Relaxed structures: R-3m LiRhO2(0001) on I-42d CuAlS2(101)

8 cells of LiRhO2(0001) on 2 of CuAlS2(101), with [10-10] along [010]; the film is strained by +0.4% and −3.6% in the plane and +1.6% along its normal. The learned potential PET-MAD placed the film on the substrate, for up to three pairs of terminations. DFT then relaxed up to 6 Å on each side of the interface, with the rest of the substrate held and the rest of the film rigid, and the same atoms of each slab alone.

The interface (16 Al, 16 Cu, 32 Li, 64 O, 32 Rh and 32 S atoms), relaxed in r2SCAN+rVV10:
192
Lattice="5.2772 0 0 0 11.7037 0 0 0 51.2" pbc="T T F"
S 1.328 1.626 6.798
S 3.966 7.478 6.798
S 1.307 5.178 7.73
S 3.946 11.03 7.73
Al 2.225 3.203 7.956
Al 4.864 9.055 7.956
Al 0.011 0.973 8.435
Al 2.65 6.825 8.435
S 4.05 2.791 9.139
S 1.412 8.643 9.139
Cu 0.157 4.574 9.598
Cu 2.795 10.426 9.598
S 1.29 0.417 10.252
S 3.929 6.269 10.252
Cu 2.597 2.208 10.802
Cu 5.235 8.059 10.802
S 1.332 4.004 11.479
S 3.97 9.855 11.479
Al 2.639 5.755 12.026
Al 0 11.607 12.026
S 3.993 1.663 12.615
S 1.354 7.515 12.615
Al 0 3.424 13.204
Al 2.639 9.276 13.204
S 3.958 5.169 13.762
S 1.319 11.02 13.762
Cu 2.639 1.093 14.381
Cu 0 6.945 14.381
S 1.284 2.853 14.97
S 3.923 8.705 14.97
Cu 2.639 4.614 15.559
Cu 0 10.466 15.559
S 3.958 0.538 16.179
S 1.319 6.39 16.179
Al 0 2.283 16.736
Al 2.639 8.134 16.736
S 3.993 4.043 17.325
S 1.354 9.895 17.325
Al 0 5.803 17.914
Al 2.639 11.655 17.914
S 1.319 1.696 18.472
S 3.958 7.548 18.472
Cu 2.639 3.472 19.092
Cu 0 9.324 19.092
S 1.295 5.222 19.675
S 3.96 11.098 19.653
Cu 0.015 1.15 20.291
Cu 2.648 6.963 20.269
S 1.364 8.773 20.834
S 3.969 2.928 20.869
Al 2.685 10.512 21.405
Al 0.056 4.612 21.47
S 1.441 0.598 21.994
S 4.06 6.418 21.977
Al 0.112 8.143 22.615
Al 2.694 2.4 22.661
S 4.122 9.976 23.098
S 1.303 4.072 23.258
Cu 2.313 6.119 23.303
Cu 5.062 0.336 23.393
Cu 2.639 8.689 23.907
S 3.678 1.629 24.481
S 1.019 7.503 24.546
Cu 4.993 2.672 25.777
Li 2.367 3.372 26.345
Li 2.306 0.456 26.358
Li 2.236 6.325 26.422
Li 2.185 9.212 26.465
O 0.565 3.338 27.288
O 3.122 4.84 27.298
O 3.115 7.766 27.345
O 3.109 10.692 27.331
O 0.564 0.468 27.382
O 3.105 1.919 27.381
O 0.551 6.295 27.405
O 0.547 9.239 27.42
Rh 4.073 0.449 28.439
Rh 4.074 6.301 28.429
Rh 4.068 9.23 28.44
Rh 1.423 1.909 28.501
Rh 4.068 3.384 28.451
Rh 1.426 4.84 28.462
Rh 1.412 7.764 28.485
Rh 1.419 10.698 28.487
O 2.363 0.472 29.596
O 4.937 1.922 29.567
O 2.384 3.386 29.583
O 4.968 4.838 29.55
O 2.342 6.264 29.571
O 4.937 7.759 29.568
O 2.351 9.231 29.596
O 4.946 10.696 29.568
Li 0.538 0.438 30.831
Li 3.18 1.906 30.823
Li 0.516 3.379 30.839
Li 3.161 4.847 30.822
Li 0.534 6.31 30.826
Li 3.191 7.782 30.804
Li 0.558 9.231 30.817
Li 3.187 10.683 30.806
O 4.014 0.451 32.084
O 1.376 1.914 32.084
O 4.014 3.377 32.084
O 1.376 4.84 32.084
O 4.014 6.303 32.084
O 1.376 7.766 32.084
O 4.014 9.229 32.084
O 1.376 10.692 32.084
Rh 2.28 0.451 33.195
Rh 4.919 1.914 33.195
Rh 2.28 3.377 33.195
Rh 4.919 4.84 33.195
Rh 2.28 6.303 33.195
Rh 4.919 7.766 33.195
Rh 2.28 9.229 33.195
Rh 4.919 10.692 33.195
O 0.547 0.451 34.306
O 3.186 1.914 34.306
O 0.547 3.377 34.306
O 3.186 4.84 34.306
O 0.547 6.303 34.306
O 3.186 7.766 34.306
O 0.547 9.229 34.306
O 3.186 10.692 34.306
Li 4.04 0.451 35.561
Li 1.401 1.914 35.561
Li 4.04 3.377 35.561
Li 1.401 4.84 35.561
Li 4.04 6.303 35.561
Li 1.401 7.766 35.561
Li 4.04 9.229 35.561
Li 1.401 10.692 35.561
O 2.255 0.451 36.814
O 4.894 1.914 36.814
O 2.255 3.377 36.814
O 4.894 4.84 36.814
O 2.255 6.303 36.814
O 4.894 7.766 36.814
O 2.255 9.229 36.814
O 4.894 10.692 36.814
Rh 0.521 0.451 37.925
Rh 3.16 1.914 37.925
Rh 0.521 3.377 37.925
Rh 3.16 4.84 37.925
Rh 0.521 6.303 37.925
Rh 3.16 7.766 37.925
Rh 0.521 9.229 37.925
Rh 3.16 10.692 37.925
O 4.065 0.451 39.036
O 1.426 1.914 39.036
O 4.065 3.377 39.036
O 1.426 4.84 39.036
O 4.065 6.303 39.036
O 1.426 7.766 39.036
O 4.065 9.229 39.036
O 1.426 10.692 39.036
Li 2.271 0.45 40.281
Li 4.908 1.917 40.267
Li 2.271 3.376 40.281
Li 4.908 4.843 40.267
Li 2.271 6.302 40.281
Li 4.908 7.769 40.267
Li 2.271 9.228 40.281
Li 4.908 10.695 40.267
O 0.5 0.45 41.534
O 3.069 1.914 41.5
O 0.5 3.376 41.534
O 3.069 4.84 41.5
O 0.5 6.302 41.534
O 3.069 7.766 41.5
O 0.5 9.228 41.534
O 3.069 10.692 41.5
Rh 4.018 0.452 42.592
Rh 4.018 3.378 42.592
Rh 4.018 6.304 42.592
Rh 4.018 9.229 42.592
Rh 1.364 1.914 42.663
Rh 1.364 4.84 42.663
Rh 1.364 7.766 42.663
Rh 1.364 10.692 42.663
O 4.879 1.914 43.709
O 4.879 4.84 43.709
O 4.879 7.766 43.709
O 4.879 10.692 43.709
O 2.319 0.45 43.777
O 2.319 3.376 43.777
O 2.319 6.302 43.777
O 2.319 9.228 43.777
Li 3.212 1.915 44.565
Li 3.212 4.84 44.565
Li 3.212 7.766 44.565
Li 3.212 10.692 44.565

The strained slab of R-3m LiRhO2(0001) alone (32 Li, 64 O and 32 Rh atoms), relaxed in r2SCAN+rVV10:
128
Lattice="5.2772 0 0 0 11.7037 0 0 0 32" pbc="T T F"
Li 2.233 0.443 6.966
Li 2.233 3.369 6.966
Li 2.233 6.295 6.966
Li 2.233 9.221 6.966
O 0.552 0.443 7.835
O 3.11 1.906 7.765
O 0.552 3.369 7.835
O 3.11 4.832 7.765
O 0.552 6.295 7.835
O 3.11 7.758 7.765
O 0.552 9.221 7.835
O 3.11 10.684 7.765
Rh 4.072 0.443 8.884
Rh 1.414 1.906 8.935
Rh 4.072 3.369 8.884
Rh 1.414 4.832 8.935
Rh 4.072 6.295 8.884
Rh 1.414 7.758 8.935
Rh 4.072 9.221 8.884
Rh 1.414 10.684 8.935
O 2.361 0.443 10.037
O 4.943 1.906 10.007
O 2.361 3.369 10.037
O 4.943 4.832 10.007
O 2.361 6.295 10.037
O 4.943 7.758 10.007
O 2.361 9.221 10.037
O 4.943 10.684 10.007
Li 0.535 0.443 11.282
Li 3.168 1.906 11.263
Li 0.535 3.369 11.282
Li 3.168 4.832 11.263
Li 0.535 6.295 11.282
Li 3.168 7.758 11.263
Li 0.535 9.221 11.282
Li 3.168 10.684 11.263
O 4.011 0.442 12.524
O 1.373 1.905 12.524
O 4.011 3.368 12.524
O 1.373 4.831 12.524
O 4.011 6.294 12.524
O 1.373 7.757 12.524
O 4.011 9.22 12.524
O 1.373 10.683 12.524
Rh 2.277 0.442 13.635
Rh 4.916 1.905 13.635
Rh 2.277 3.368 13.635
Rh 4.916 4.831 13.635
Rh 2.277 6.294 13.635
Rh 4.916 7.757 13.635
Rh 2.277 9.22 13.635
Rh 4.916 10.683 13.635
O 0.544 0.442 14.746
O 3.183 1.905 14.746
O 0.544 3.368 14.746
O 3.183 4.831 14.746
O 0.544 6.294 14.746
O 3.183 7.757 14.746
O 0.544 9.22 14.746
O 3.183 10.683 14.746
Li 4.037 0.442 16.001
Li 1.398 1.905 16.001
Li 4.037 3.368 16.001
Li 1.398 4.831 16.001
Li 4.037 6.294 16.001
Li 1.398 7.757 16.001
Li 4.037 9.22 16.001
Li 1.398 10.683 16.001
O 2.252 0.442 17.254
O 4.891 1.905 17.254
O 2.252 3.368 17.254
O 4.891 4.831 17.254
O 2.252 6.294 17.254
O 4.891 7.757 17.254
O 2.252 9.22 17.254
O 4.891 10.683 17.254
Rh 0.518 0.442 18.365
Rh 3.157 1.905 18.365
Rh 0.518 3.368 18.365
Rh 3.157 4.831 18.365
Rh 0.518 6.294 18.365
Rh 3.157 7.757 18.365
Rh 0.518 9.22 18.365
Rh 3.157 10.683 18.365
O 4.062 0.442 19.476
O 1.423 1.905 19.476
O 4.062 3.368 19.476
O 1.423 4.831 19.476
O 4.062 6.294 19.476
O 1.423 7.757 19.476
O 4.062 9.22 19.476
O 1.423 10.683 19.476
Li 2.268 0.441 20.72
Li 4.905 1.908 20.706
Li 2.268 3.367 20.72
Li 4.905 4.834 20.706
Li 2.268 6.293 20.72
Li 4.905 7.76 20.706
Li 2.268 9.219 20.72
Li 4.905 10.686 20.706
O 3.066 1.906 21.939
O 3.066 4.832 21.939
O 3.066 7.758 21.939
O 3.066 10.683 21.939
O 0.497 0.441 21.974
O 0.497 3.367 21.974
O 0.497 6.293 21.974
O 0.497 9.219 21.974
Rh 4.015 0.443 23.032
Rh 4.015 3.369 23.032
Rh 4.015 6.295 23.032
Rh 4.015 9.221 23.032
Rh 1.361 1.905 23.103
Rh 1.361 4.831 23.103
Rh 1.361 7.757 23.103
Rh 1.361 10.683 23.103
O 4.876 1.905 24.148
O 4.876 4.831 24.148
O 4.876 7.757 24.148
O 4.876 10.683 24.148
O 2.316 0.441 24.216
O 2.316 3.367 24.216
O 2.316 6.293 24.216
O 2.316 9.219 24.216
Li 3.209 1.906 25.005
Li 3.209 4.832 25.005
Li 3.209 7.758 25.005
Li 3.209 10.683 25.005

The interface (16 Al, 16 Cu, 32 Li, 64 O, 32 Rh and 32 S atoms), relaxed in r2SCAN+rVV10:
192
Lattice="5.2772 0 0 0 11.7037 0 0 0 51.2" pbc="T T F"
S 3.625 3.98 6.688
S 0.986 9.832 6.688
Cu 5.18 2.683 7.297
Cu 2.542 8.535 7.297
Cu 4.951 5.254 7.926
Cu 2.312 11.106 7.926
S 1.429 1.525 8.227
S 4.068 7.377 8.227
Al 2.724 3.387 8.63
Al 0.085 9.239 8.63
S 1.389 5.112 9.344
S 4.028 10.964 9.344
Al 5.268 1.062 9.925
Al 2.629 6.914 9.925
S 3.947 2.801 10.483
S 1.308 8.653 10.483
Cu 5.276 4.571 11.087
Cu 2.637 10.423 11.087
S 1.284 0.474 11.682
S 3.923 6.326 11.682
Cu 2.639 2.234 12.271
Cu 0 8.086 12.271
S 1.319 4.01 12.891
S 3.958 9.862 12.891
Al 2.639 5.755 13.448
Al 0 11.607 13.448
S 3.993 1.663 14.037
S 1.354 7.515 14.037
Al 0 3.424 14.626
Al 2.639 9.276 14.626
S 3.958 5.169 15.184
S 1.319 11.02 15.184
Cu 2.639 1.093 15.803
Cu 0 6.945 15.803
S 1.284 2.853 16.392
S 3.923 8.705 16.392
Cu 2.639 4.614 16.981
Cu 0 10.466 16.981
S 3.958 0.538 17.601
S 1.319 6.39 17.601
Al 0 2.283 18.159
Al 2.639 8.134 18.159
S 3.993 4.043 18.747
S 1.354 9.895 18.747
Al 0.005 5.806 19.33
Al 2.67 11.635 19.337
S 1.347 1.675 19.867
S 3.975 7.562 19.891
Cu 2.591 3.468 20.617
Cu 0.003 9.343 20.563
S 1.292 5.307 21.101
S 3.967 11.151 21.123
Cu 0.232 1.15 21.818
Cu 2.767 6.976 21.761
S 4.12 2.909 22.226
S 1.427 8.778 22.258
Al 0.003 4.745 22.911
Al 2.683 10.601 22.923
Al 2.092 2.558 23.116
Al 4.895 8.352 23.462
S 3.942 6.388 23.634
S 1.379 0.52 23.719
S 1.412 4.14 24.48
S 3.987 9.948 24.584
Li 2.236 0.175 26.424
Li 2.323 5.945 26.362
Li 2.371 8.956 26.409
Li 2.252 3.08 26.505
O 3.166 7.459 27.288
O 0.585 0.152 27.423
O 3.139 1.615 27.354
O 3.165 4.536 27.358
O 0.615 6.01 27.372
O 0.619 8.934 27.351
O 3.139 10.42 27.368
O 0.585 3.072 27.456
Rh 4.127 6.011 28.416
Rh 4.124 8.931 28.407
Rh 4.103 0.155 28.457
Rh 1.449 1.609 28.518
Rh 4.106 3.079 28.464
Rh 1.461 4.554 28.493
Rh 1.477 7.473 28.451
Rh 1.454 10.389 28.492
O 5.009 7.478 29.534
O 2.393 0.137 29.616
O 4.979 1.614 29.595
O 2.385 3.088 29.611
O 4.986 4.559 29.568
O 2.421 6.025 29.578
O 2.429 8.923 29.575
O 4.974 10.378 29.564
Li 0.589 0.155 30.84
Li 3.224 1.617 30.825
Li 0.594 3.083 30.838
Li 3.226 4.552 30.814
Li 0.588 6.014 30.826
Li 3.225 7.473 30.803
Li 0.581 8.93 30.826
Li 3.228 10.389 30.813
O 4.053 0.156 32.09
O 1.414 1.619 32.09
O 4.053 3.082 32.09
O 1.414 4.545 32.09
O 4.053 6.008 32.09
O 1.414 7.471 32.09
O 4.053 8.934 32.09
O 1.414 10.397 32.09
Rh 2.319 0.156 33.201
Rh 4.958 1.619 33.201
Rh 2.319 3.082 33.201
Rh 4.958 4.545 33.201
Rh 2.319 6.008 33.201
Rh 4.958 7.471 33.201
Rh 2.319 8.934 33.201
Rh 4.958 10.397 33.201
O 0.586 0.156 34.312
O 3.224 1.619 34.312
O 0.586 3.082 34.312
O 3.224 4.545 34.312
O 0.586 6.008 34.312
O 3.224 7.471 34.312
O 0.586 8.934 34.312
O 3.224 10.397 34.312
Li 4.078 0.156 35.567
Li 1.44 1.619 35.567
Li 4.078 3.082 35.567
Li 1.44 4.545 35.567
Li 4.078 6.008 35.567
Li 1.44 7.471 35.567
Li 4.078 8.934 35.567
Li 1.44 10.397 35.567
O 2.294 0.156 36.82
O 4.933 1.619 36.82
O 2.294 3.082 36.82
O 4.933 4.545 36.82
O 2.294 6.008 36.82
O 4.933 7.471 36.82
O 2.294 8.934 36.82
O 4.933 10.397 36.82
Rh 0.56 0.156 37.931
Rh 3.199 1.619 37.931
Rh 0.56 3.082 37.931
Rh 3.199 4.545 37.931
Rh 0.56 6.008 37.931
Rh 3.199 7.471 37.931
Rh 0.56 8.934 37.931
Rh 3.199 10.397 37.931
O 4.104 0.156 39.042
O 1.465 1.619 39.042
O 4.104 3.082 39.042
O 1.465 4.545 39.042
O 4.104 6.008 39.042
O 1.465 7.471 39.042
O 4.104 8.934 39.042
O 1.465 10.397 39.042
Li 2.31 0.155 40.286
Li 4.947 1.622 40.273
Li 2.31 3.081 40.286
Li 4.947 4.548 40.273
Li 2.31 6.007 40.286
Li 4.947 7.474 40.273
Li 2.31 8.933 40.286
Li 4.947 10.4 40.273
O 0.539 0.155 41.54
O 3.108 1.62 41.506
O 0.539 3.081 41.54
O 3.108 4.545 41.506
O 0.539 6.007 41.54
O 3.108 7.471 41.506
O 0.539 8.933 41.54
O 3.108 10.397 41.506
Rh 4.057 0.157 42.598
Rh 4.057 3.083 42.598
Rh 4.057 6.009 42.598
Rh 4.057 8.934 42.598
Rh 1.403 1.619 42.67
Rh 1.403 4.545 42.67
Rh 1.403 7.471 42.67
Rh 1.403 10.397 42.67
O 4.918 1.619 43.715
O 4.918 4.545 43.715
O 4.918 7.471 43.715
O 4.918 10.397 43.715
O 2.358 0.155 43.783
O 2.358 3.081 43.783
O 2.358 6.007 43.783
O 2.358 8.933 43.783
Li 3.25 1.62 44.571
Li 3.25 4.545 44.571
Li 3.25 7.471 44.571
Li 3.25 10.397 44.571
